Relaxed surfaces of RuBeP (Pnma)

Miller indices refer to the conventional cell with roughly a = 5.5 Å, b = 3.5 Å, c = 6.5 Å. A slab's termination, or an adsorbate's site, needn't be the most stable one. Unless it was free, the lattice is the bulk crystal's, which may come from another functional.

A (210) slab (20 Be, 20 P and 20 Ru atoms), relaxed in PBEsol with the first 20 atoms held:
60
Lattice="6.8268 0 0 0 9.0707 0 0 0 24.2973" pbc="T T F"
Ru 5.744 2.438 10.213
Ru 4.496 6.973 10.213
P 4.419 4.425 10.594
P 5.821 8.961 10.594
P 2.407 1.464 11.539
P 1.006 5.999 11.539
Ru 1.083 3.451 11.92
Ru 2.331 7.986 11.92
Be 0.214 1.128 11.995
Be 3.199 5.663 11.995
Be 3.627 3.17 12.302
Be 6.613 7.705 12.302
Ru 4.496 0.847 12.377
Ru 5.744 5.382 12.377
P 5.821 2.834 12.759
P 4.419 7.37 12.759
P 2.407 4.408 13.703
P 1.006 8.943 13.703
Ru 2.331 1.86 14.084
Ru 1.083 6.395 14.084
P 0.814 0.599 7.203
P 2.6 5.134 7.203
Be 2.958 0.233 7.783
Be 6.406 2.54 7.781
Ru 1.988 2.667 7.759
Be 0.455 4.768 7.783
Be 3.834 7.075 7.781
Ru 1.425 7.203 7.759
P 4.36 2.043 7.934
P 5.881 6.579 7.934
Ru 4.696 4.498 8.354
Ru 5.544 9.034 8.354
P 0.876 3.154 9.55
P 2.537 7.689 9.55
Ru 1.348 0.513 9.676
Be 3.21 2.826 9.747
Ru 2.066 5.048 9.676
Be 0.203 7.361 9.747
Be 3.823 0.606 9.925
Be 6.417 5.141 9.925
Be 0.41 3.692 14.373
Be 3.004 8.227 14.373
Be 6.624 1.472 14.55
Be 3.616 6.007 14.55
Ru 4.761 3.785 14.621
Ru 5.479 8.32 14.621
P 4.289 1.144 14.747
P 5.951 5.68 14.747
Ru 2.131 4.335 15.943
Ru 1.283 8.87 15.943
P 0.946 2.254 16.363
P 2.467 6.79 16.363
Ru 5.402 1.631 16.539
Be 2.993 1.758 16.517
Be 6.372 4.065 16.514
Ru 4.839 6.166 16.539
Be 0.421 6.293 16.517
Be 3.869 8.601 16.514
P 4.227 3.699 17.094
P 6.013 8.234 17.094
